Relaxed structures from a DFT study of a free-standing 0.38 nm thick (100) film of Rh (Fm-3m); 2 atomic layers

They can include metastable forms, forms that only their symmetry keeps from distorting, and reference structures, such as a clean host or a free molecule. Many lattices were held, and may come from another functional.

A film (2 Rh atoms), relaxed in PBEsol:
2
Lattice="2.6902 0 0 0 2.6902 0 0 0 16.9" pbc="T T F"
Rh 1.345 1.345 7.59
Rh 0 0 9.31

A film (2 Rh atoms), relaxed in r2SCAN:
2
Lattice="2.6902 0 0 0 2.6902 0 0 0 16.9" pbc="T T F"
Rh 1.345 1.345 7.578
Rh 0 0 9.322

A film (2 Rh atoms, net moment 1.4 μB), relaxed in r2SCAN:
2
Lattice="2.6902 0 0 0 2.6902 0 0 0 16.9" pbc="T T F"
Rh 1.345 1.345 7.571
Rh 0 0 9.329
